Relaxed surfaces of Zr6SbGe (P-4)

Miller indices refer to the conventional cell with roughly a = 11.2 Å, c = 5.6 Å. A slab's termination, or an adsorbate's site, needn't be the most stable one. Unless it was free, the lattice is the bulk crystal's, which may come from another functional.

A (110) slab (8 Ge, 8 Sb and 48 Zr atoms), relaxed in r2SCAN:
64
Lattice="5.6159 0 0 0 15.8962 0 0 0 29.3322" pbc="T T F"
Sb 4.481 9.94 7.687
Zr 5.45 4.16 7.89
Zr 2.888 12.378 7.899
Zr 1.143 1.393 7.988
Ge 3.969 1.883 7.962
Zr 1.656 9.44 7.999
Zr 4.264 14.988 8.158
Zr 4.157 7.078 8.251
Sb 1.348 6.592 8.42
Ge 1.475 14.622 8.569
Zr 2.727 4.092 9.244
Zr 0.233 12.122 9.226
Zr 2.815 0.748 10.372
Zr 0.028 8.729 10.449
Zr 5.335 2.553 10.525
Zr 3.039 10.47 10.583
Zr 5.442 5.507 10.903
Zr 2.805 13.416 10.852
Zr 0.005 15.089 10.881
Zr 2.798 7.157 11.005
Zr 2.687 3.879 12.227
Zr 0.223 11.639 12.192
Sb 1.193 1.341 12.692
Ge 1.644 9.214 12.703
Zr 4.015 0.917 13.329
Zr 4.413 8.861 13.329
Sb 4.407 13.897 13.316
Ge 4.025 6.053 13.381
Zr 1.577 14.534 13.742
Zr 5.56 3.802 13.839
Zr 1.257 6.65 13.777
Zr 2.8 11.568 13.878
Zr 2.8 4.328 15.455
Zr 5.56 12.095 15.493
Zr 1.577 1.362 15.59
Zr 1.257 9.246 15.555
Sb 4.407 1.999 16.016
Zr 4.413 7.036 16.003
Ge 4.025 9.843 15.952
Zr 4.015 14.979 16.003
Ge 1.644 6.683 16.629
Sb 1.193 14.556 16.64
Zr 0.223 4.258 17.14
Zr 2.687 12.017 17.105
Zr 2.798 8.739 18.327
Zr 5.442 10.389 18.429
Zr 0.005 0.807 18.451
Zr 2.805 2.481 18.48
Zr 3.039 5.426 18.75
Zr 5.335 13.343 18.808
Zr 0.028 7.167 18.883
Zr 2.815 15.148 18.961
Zr 0.233 3.775 20.106
Zr 2.727 11.804 20.089
Ge 1.475 1.274 20.763
Sb 1.348 9.304 20.912
Zr 4.157 8.819 21.081
Zr 4.264 0.909 21.174
Zr 1.656 6.456 21.333
Zr 1.143 14.503 21.344
Zr 2.888 3.518 21.433
Zr 5.45 11.736 21.443
Ge 3.969 14.013 21.37
Sb 4.481 5.956 21.645

A (210) slab (12 Ge, 12 Sb and 72 Zr atoms), relaxed in r2SCAN:
96
Lattice="5.6159 0 0 0 25.1342 0 0 0 29.2656" pbc="T T F"
Sb 4.285 3.573 7.424
Zr 2.683 1.095 7.703
Sb 1.212 7.113 7.9
Zr 5.592 11.512 8.138
Zr 4.27 21.262 8.238
Zr 1.445 4.107 8.252
Zr 0.1 18.355 8.449
Ge 1.494 20.766 8.434
Zr 4.027 6.402 8.543
Zr 2.856 12.993 8.494
Zr 0.101 14.562 8.479
Zr 1.243 23.566 8.646
Zr 2.546 9.725 8.699
Ge 4.034 23.999 8.735
Zr 5.542 1.249 9.144
Zr 3.228 16.073 9.293
Zr 5.545 8.903 10.044
Zr 2.883 18.884 10.2
Zr 4.035 3.75 10.4
Ge 4.029 11.2 10.459
Zr 2.718 0.597 10.67
Zr 1.607 6.067 10.742
Ge 1.668 14.34 10.798
Zr 5.614 20.453 10.771
Zr 2.816 22.158 10.758
Zr 0.294 16.863 10.933
Sb 1.209 3.173 10.995
Zr 1.254 11.599 10.954
Zr 4.452 13.854 11.234
Sb 4.435 6.484 11.431
Zr 5.305 23.806 11.397
Zr 2.812 8.86 11.749
Zr 2.798 16.23 12.599
Zr 5.342 1.357 12.751
Sb 4.414 18.605 12.756
Sb 1.168 22 13.132
Zr 4.428 11.259 13.213
Zr 0.246 8.262 13.312
Zr 1.586 19.105 13.342
Zr 2.855 2.979 13.358
Zr 0.084 4.649 13.371
Zr 2.658 24.586 13.431
Zr 1.228 13.511 13.526
Ge 1.649 10.726 13.629
Zr 3.988 21.403 13.625
Zr 3 6.188 14.02
Ge 3.997 13.962 14.019
Zr 5.551 16.235 14.309
Zr 5.551 23.98 14.956
Ge 3.997 1.119 15.247
Zr 3 8.892 15.246
Ge 1.649 4.355 15.637
Zr 3.988 18.811 15.641
Zr 1.228 1.57 15.739
Zr 2.658 15.628 15.835
Zr 0.084 10.432 15.895
Zr 2.855 12.102 15.908
Zr 1.586 21.11 15.924
Zr 0.246 6.818 15.954
Zr 4.428 3.821 16.053
Sb 1.168 18.214 16.133
Zr 5.342 13.724 16.515
Sb 4.414 21.61 16.51
Zr 2.798 23.985 16.667
Zr 2.812 6.22 17.516
Sb 4.435 8.597 17.835
Zr 5.305 16.409 17.869
Zr 4.452 1.226 18.032
Zr 1.254 3.482 18.311
Sb 1.209 11.907 18.271
Zr 0.294 23.352 18.332
Ge 1.668 0.74 18.468
Zr 1.607 9.013 18.523
Zr 2.816 18.057 18.507
Zr 5.614 19.762 18.494
Zr 2.718 14.483 18.596
Ge 4.029 3.881 18.807
Zr 4.035 11.331 18.866
Zr 2.883 21.331 19.065
Zr 5.545 6.178 19.221
Zr 3.228 24.142 19.973
Zr 5.542 13.832 20.121
Ge 4.034 16.216 20.531
Zr 2.546 5.355 20.566
Zr 1.243 16.648 20.619
Zr 4.027 8.678 20.723
Zr 0.101 0.519 20.787
Zr 2.856 2.088 20.772
Ge 1.494 19.449 20.831
Zr 0.1 21.86 20.816
Zr 1.445 10.974 21.013
Zr 4.27 18.953 21.027
Zr 5.592 3.568 21.127
Sb 1.212 7.968 21.365
Zr 2.683 13.985 21.563
Sb 4.285 11.508 21.842

A (001) slab (8 Ge, 8 Sb and 48 Zr atoms), relaxed in r2SCAN:
64
Lattice="11.2403 0 0 0 11.2403 0 0 0 26.1158" pbc="T T F"
Zr 3.386 1.798 7.675
Zr 7.854 9.442 7.675
Zr 6.617 1.042 8.127
Zr 4.623 10.199 8.127
Sb 0.504 2.287 8.27
Sb 10.737 8.953 8.27
Zr 7.105 5.3 8.934
Zr 4.135 5.94 8.934
Zr 9.554 0.416 9.028
Zr 1.687 10.824 9.028
Ge 5.171 3.356 9.072
Ge 6.07 7.884 9.072
Zr 2.479 3.582 10.126
Zr 10.312 4.316 10.143
Zr 0.928 6.924 10.143
Zr 8.762 7.659 10.126
Zr 7.579 2.485 10.408
Zr 3.661 8.755 10.408
Zr 4.441 0.993 10.452
Zr 6.799 10.247 10.452
Zr 0.31 1.655 11.273
Zr 10.931 9.585 11.273
Ge 7.923 5.185 11.468
Ge 3.318 6.055 11.468
Zr 5.311 4.076 11.817
Zr 5.929 7.164 11.817
Sb 8.959 0.445 11.931
Sb 2.282 10.795 11.931
Zr 1.176 4.68 12.661
Zr 10.064 6.56 12.661
Zr 9.178 3.261 12.984
Zr 2.063 7.98 12.984
Zr 3.261 2.063 13.132
Zr 7.98 9.178 13.132
Zr 6.56 1.176 13.455
Zr 4.68 10.064 13.455
Sb 0.445 2.282 14.185
Sb 10.795 8.959 14.185
Zr 7.164 5.311 14.299
Zr 4.076 5.929 14.299
Ge 5.185 3.318 14.648
Ge 6.055 7.923 14.648
Zr 9.585 0.31 14.842
Zr 1.655 10.931 14.842
Zr 2.485 3.661 15.708
Zr 10.247 4.441 15.664
Zr 0.993 6.799 15.664
Zr 8.755 7.579 15.708
Zr 4.316 0.928 15.973
Zr 7.659 2.479 15.99
Zr 3.582 8.762 15.99
Zr 6.924 10.312 15.973
Ge 7.884 5.171 17.044
Ge 3.356 6.07 17.044
Zr 0.416 1.687 17.088
Zr 10.824 9.554 17.088
Zr 5.3 4.135 17.182
Zr 5.94 7.105 17.182
Sb 8.953 0.504 17.845
Sb 2.287 10.737 17.845
Zr 1.042 4.623 17.989
Zr 10.199 6.617 17.989
Zr 9.442 3.386 18.44
Zr 1.798 7.854 18.44

A (120) slab (12 Ge, 12 Sb and 72 Zr atoms), relaxed in r2SCAN with the first 52 atoms held:
96
Lattice="5.6159 0 0 0 25.1342 0 0 0 31.9655" pbc="T T F"
Zr 1.213 18.043 11.934
Zr 5.339 4.808 11.976
Zr 2.934 12.927 12.404
Zr 1.609 24.682 12.527
Zr 5.558 8.065 12.655
Ge 1.627 15.372 12.87
Zr 0.058 21.806 12.945
Zr 4.402 16.058 13.021
Zr 2.682 6.475 13.11
Sb 4.431 24.489 13.271
Sb 4.431 10.699 13.668
Zr 2.682 3.579 13.829
Zr 4.402 19.13 13.918
Zr 0.058 13.382 13.994
Ge 1.627 19.816 14.068
Zr 5.558 1.989 14.284
Zr 1.609 10.506 14.412
Zr 2.934 22.261 14.535
Zr 5.339 5.246 14.962
Zr 1.213 17.145 15.005
Zr 2.802 0.622 15.295
Sb 1.185 7.739 15.337
Zr 2.814 14.393 15.361
Zr 4.007 8.483 15.53
Ge 3.988 16.995 15.692
Zr 0.276 24.114 15.763
Zr 0.276 21.128 16.202
Ge 3.988 3.113 16.274
Zr 4.007 11.625 16.435
Zr 2.814 5.714 16.605
Sb 1.185 12.369 16.628
Zr 2.802 19.485 16.67
Zr 1.213 2.962 16.961
Zr 5.339 14.861 17.003
Zr 2.934 22.98 17.431
Zr 1.609 9.601 17.554
Zr 5.558 18.118 17.681
Ge 1.627 0.291 17.897
Zr 4.402 0.978 18.047
Zr 0.058 6.726 17.972
Zr 2.682 16.529 18.136
Sb 4.431 9.408 18.298
Sb 4.431 20.753 18.694
Zr 4.402 4.049 18.945
Zr 2.682 13.632 18.856
Zr 0.058 23.435 19.02
Ge 1.627 4.736 19.095
Zr 5.558 12.043 19.311
Zr 1.609 20.56 19.439
Zr 2.934 7.181 19.561
Zr 1.213 2.065 20.032
Zr 5.339 15.3 19.989
Zr 1.519 14.81 7.77
Sb 4.348 14.584 7.959
Zr 0.122 11.977 8.214
Ge 1.616 9.811 8.988
Zr 2.434 18.699 9.145
Zr 4.429 9.332 9.216
Zr 5.56 17.052 9.275
Zr 2.811 12.373 9.478
Zr 1.278 7.198 10.075
Zr 5.473 20.262 10.144
Sb 1.192 22.949 10.099
Zr 2.8 15.758 10.262
Ge 4.056 6.95 10.577
Zr 0.22 14.142 10.638
Zr 4.008 23.495 10.622
Zr 2.674 4.577 10.657
Zr 0.287 11.204 11.236
Sb 1.115 2.225 11.334
Ge 3.993 18.199 11.306
Zr 3.937 1.626 11.6
Zr 2.752 20.842 11.563
Zr 2.754 9.428 11.668
Zr 2.754 10.679 20.298
Zr 3.937 18.482 20.366
Zr 2.752 24.399 20.402
Sb 1.115 17.883 20.631
Ge 3.993 1.908 20.66
Zr 0.287 8.903 20.73
Zr 0.22 5.965 21.327
Zr 2.674 15.53 21.308
Zr 4.008 21.746 21.343
Ge 4.056 13.158 21.389
Zr 2.8 4.349 21.704
Zr 5.473 24.979 21.821
Zr 1.278 12.909 21.891
Sb 1.192 22.293 21.866
Zr 2.811 7.734 22.487
Zr 5.56 3.055 22.69
Zr 4.429 10.776 22.749
Zr 2.434 1.408 22.821
Ge 1.616 10.296 22.978
Zr 0.122 8.13 23.752
Sb 4.348 5.523 24.007
Zr 1.519 5.298 24.195

A (310) slab (12 Ge, 12 Sb and 72 Zr atoms), relaxed in r2SCAN with the first 40 atoms held:
96
Lattice="5.6159 0 0 0 35.5451 0 0 0 27.4167" pbc="T T F"
Zr 0.276 0.877 11.365
Zr 2.682 18.78 11.432
Zr 0.058 4.501 11.726
Zr 2.814 22.253 11.885
Zr 2.814 6.183 11.977
Zr 0.058 23.935 12.136
Zr 2.682 9.656 12.43
Zr 0.276 27.559 12.498
Zr 4.007 12.787 12.722
Zr 4.402 30.587 12.7
Zr 5.339 7.675 12.808
Zr 2.802 0.046 12.857
Zr 5.558 17.978 12.878
Zr 2.934 25.381 12.939
Sb 1.185 12.125 13.112
Ge 1.627 29.996 13.079
Zr 1.213 32.759 13.334
Sb 4.431 2.374 13.392
Zr 1.609 15.009 13.362
Ge 3.988 20.179 13.491
Ge 3.988 33.138 13.926
Sb 4.431 15.399 14.025
Zr 1.609 2.764 14.055
Zr 1.213 20.559 14.083
Sb 1.185 5.648 14.305
Ge 1.627 23.322 14.338
Zr 2.934 27.937 14.478
Zr 5.558 35.34 14.539
Zr 5.339 10.097 14.609
Zr 2.802 17.727 14.56
Zr 4.007 4.985 14.695
Zr 4.402 22.73 14.717
Zr 0.276 25.758 14.919
Zr 2.682 8.117 14.987
Zr 0.058 29.383 15.28
Zr 2.814 11.589 15.44
Zr 2.814 31.065 15.532
Zr 0.058 13.271 15.691
Zr 2.682 34.537 15.985
Zr 0.276 16.896 16.052
Zr 0.015 31.589 7.782
Zr 2.439 29.816 8.125
Zr 2.856 32.971 8.334
Zr 0.11 34.546 8.538
Zr 0.113 2.728 9.121
Zr 4.279 5.615 9.346
Sb 1.296 22.715 9.332
Ge 1.51 5.113 9.428
Zr 2.647 10.561 9.523
Zr 4.115 23.28 9.483
Zr 0.004 28.661 9.466
Zr 3.221 0.387 9.576
Sb 4.285 13.007 9.704
Zr 1.571 25.623 10.006
Ge 4.044 30.906 10.011
Zr 1.227 7.844 10.059
Sb 4.389 26.061 10.186
Ge 4.012 8.244 10.26
Zr 1.458 13.411 10.544
Sb 1.188 16.37 10.613
Zr 1.268 31.259 10.576
Ge 1.667 33.99 10.792
Zr 2.912 3.019 10.915
Zr 2.795 28.404 10.949
Zr 5.518 10.5 11.03
Zr 4.007 15.64 11.162
Zr 4.438 33.432 11.153
Zr 5.498 20.829 11.251
Zr 5.498 32.489 16.165
Zr 4.007 2.133 16.255
Zr 4.438 19.885 16.264
Zr 5.518 7.273 16.387
Zr 2.912 14.753 16.502
Zr 2.795 24.914 16.468
Ge 1.667 19.328 16.624
Sb 1.188 1.403 16.804
Zr 1.268 22.059 16.841
Zr 1.458 4.362 16.872
Ge 4.012 9.529 17.157
Sb 4.389 27.257 17.231
Zr 1.227 9.929 17.358
Ge 4.044 22.411 17.406
Zr 1.571 27.694 17.41
Sb 4.285 4.766 17.713
Zr 3.221 17.386 17.841
Zr 2.647 7.212 17.894
Zr 4.115 30.037 17.934
Ge 1.51 12.659 17.988
Zr 0.004 24.656 17.95
Zr 4.279 12.157 18.071
Sb 1.296 30.603 18.085
Zr 0.113 15.045 18.296
Zr 0.11 18.772 18.879
Zr 2.856 20.347 19.082
Zr 2.439 23.501 19.291
Zr 0.015 21.729 19.635

A (111) slab (12 Ge, 12 Sb and 72 Zr atoms), relaxed in r2SCAN with the first 34 atoms held:
96
Lattice="12.5652 0 0 2.51 12.3119 0 0 0 28.5108" pbc="T T F"
Zr 3.167 8.058 11.838
Zr 7.989 11.505 12.087
Zr 9.438 2.82 12.519
Zr 8.531 8.163 12.511
Ge 5.263 12.083 12.452
Zr 0.805 1.834 12.816
Zr 4.054 2.301 12.856
Sb 6.606 3.659 12.866
Sb 10.185 5.746 12.856
Zr 12.757 7.208 13.083
Zr 2.221 5.024 13.218
Zr 11.032 10.019 13.248
Ge 13.946 9.748 13.27
Zr 10.622 0.111 13.513
Zr 5.704 9.547 13.482
Zr 7.214 0.911 13.803
Zr 5.388 6.14 13.827
Zr 3.383 11.328 14.565
Zr 11.676 4.064 14.71
Zr 8.264 5.01 14.896
Zr 3.069 8.076 14.885
Zr 4.052 0.096 14.963
Sb 7.425 7.8 15.165
Zr 10.442 7.451 15.28
Zr 8.776 10.38 15.268
Ge 12.255 1.388 15.484
Zr 2.086 2.781 15.497
Zr 5.488 3.286 15.543
Ge 11.282 11.692 15.572
Zr 9.516 2.202 15.788
Sb 3.454 5.393 15.891
Zr 12.86 9.326 15.885
Zr 13.222 6.008 16.424
Zr 5.479 9.455 16.673
Zr 8.029 0.97 7.879
Ge 5.205 1.84 7.92
Sb 9.078 5.671 7.972
Sb 12.792 7.832 8.022
Zr 11.988 4.955 8.14
Zr 11.189 10.33 8.06
Zr 6.494 4.287 8.31
Zr 3.228 3.773 8.377
Ge 3.853 11.789 8.673
Zr 13.524 12.154 8.651
Zr 8.31 11.629 8.846
Zr 4.581 6.896 8.858
Zr 2.707 9.25 8.929
Zr 0.57 2.128 9.125
Zr 7.889 8.086 9.196
Zr 9.617 2.966 9.368
Zr 3.359 1.019 9.985
Zr 1.636 6.152 10.083
Zr 10.772 6.974 10.145
Zr 5.562 10.11 10.107
Zr 6.594 2.121 10.437
Sb 9.887 9.783 10.537
Zr 8.743 0.048 10.738
Zr 12.934 9.49 10.655
Zr 4.607 4.817 10.899
Zr 7.991 5.335 10.857
Ge 11.26 1.394 11.03
Ge 2.204 3.425 10.969
Zr 12.018 4.252 11.156
Sb 5.981 7.471 11.32
Zr 2.807 11.335 11.305
Ge 2.754 9.989 16.996
Zr 6.947 0.775 17.139
Zr 5.981 6.164 17.209
Sb 4.082 1.62 17.419
Zr 13.421 12.11 17.366
Zr 1.545 0.247 17.484
Sb 7.629 3.715 17.453
Zr 10.244 5.178 17.652
Ge 11.486 7.713 17.825
Zr 8.506 7.973 17.822
Zr 12.264 2.943 17.892
Zr 10.646 10.389 18.122
Zr 3.234 7.486 18.266
Zr 7.244 11.207 18.344
Zr 2.929 4.079 18.501
Zr 9.327 2.038 19.079
Zr 13.428 9.363 19.074
Zr 4.006 10.441 19.411
Zr 5.723 2.81 19.468
Zr 12.976 5.918 19.457
Zr 6.174 8.346 19.549
Zr 7.964 5.471 19.8
Zr 12.209 0.749 20.018
Sb 4.92 5.674 20.031
Ge 12.301 11.735 20.038
Zr 3.046 1.174 20.089
Ge 8.695 9.611 20.139
Zr 10.35 7.358 20.264
Zr 9.493 12.254 20.295
Zr 10.808 4.239 20.517
Sb 1.092 3.315 20.73
